Computed properties of Fe4HfSi3 (P4/mmm)

Fe4HfSi3 was modelled from Fe4TiSi3 (P4/mmm; itself a constructed crystal) by replacing Ti by Hf.

The geometry is from r2SCAN (our DFT code, 500 eV cutoff) under symmetry constraints. Values from PBEsol (our DFT code) and the machine-learned potential SevenNet-0 follow a separate relaxation.

Computing times, on virtual CPUs of a shared AMD EPYC server
Method | k-points | One run
r2SCAN (our DFT code) | 9×9×7 | 41 s on 1 CPU
r2SCAN (GPAW) | 9×9×7 | not given
PBEsol (our DFT code) | 9×9×7 | 25 s on 1 CPU
r2SCAN-L (VASP) | 9×9×7 | not given
MS2 (VASP) | 9×9×7 | not given
HSE06 (our DFT code) | 7×7×6 | 44 s on 4 CPUs
HISS (our DFT code) | 7×7×6 | 44 s on 4 CPUs
SevenNet-0 | n/a | under 1 s on 1 CPU
PBEsol+DMFT (w2dynamics) | 12×12×8 | not given
One run is the wall time to compute the 8-atom cell from scratch, at fixed geometry with those k-points, plus any analysis of its bands, orbitals and charges, which differs between methods. DMFT's k-points and times are for primitive cells, which can have fewer atoms, and one run covers its bands and all the iterations of its loop.

The properties listed below are for a state with no moment on Fe. The density of states is a broadened average over interpolated bands, and can be 20% or more from the value at the Fermi level itself.

data_Fe4HfSi3
_symmetry_space_group_name_H-M 'P4/mmm'
_symmetry_Int_Tables_number 123
_cell_length_a 3.99
_cell_length_b 3.99
_cell_length_c 5.715
_cell_angle_alpha 90
_cell_angle_beta 90
_cell_angle_gamma 90
loop_
_atom_site_label
_atom_site_fract_x
_atom_site_fract_y
_atom_site_fract_z
Si1 0 0 0.5
Si2 0.5 0.5 0
Si3 0.5 0.5 0.5
Hf1 0 0 0
Fe1 0 0.5 0.2692

Property | r2SCAN | PBEsol | SevenNet-0
Formation energy (eV/atom) | −0.283 | −0.615 | −0.516
Volume per atom (Å³) | 11.37 | 11.34 | 11.73
Bulk modulus (GPa) | n/a | 243 | 271
Density of states at E_F (states/eV per atom) | 0.28 | 0.35 | n/a
Shear modulus (GPa) | n/a | 128 | 70
Debye temperature from elasticity (K) | n/a | 561 | 423

It has no band gap in r2SCAN, and the states at the Fermi level are mainly Fe d. The hybrid HSE06 in our DFT code disagrees on the formation energy, giving −0.014 eV/atom. The hybrid HISS in our DFT code disagrees on the shear modulus, giving 175 GPa. Dynamical mean-field theory (PBEsol+DMFT in w2dynamics; U = 6.6 eV and J = 0.82 eV on Fe d) describes the paramagnet at 600 K. Such results depend on U and J. The paramagnet is a Fermi liquid. It has a mass enhancement of 1.4 and no large unscreened d moment.

At 0 K, r2SCAN finds no imaginary vibration at the zone centre.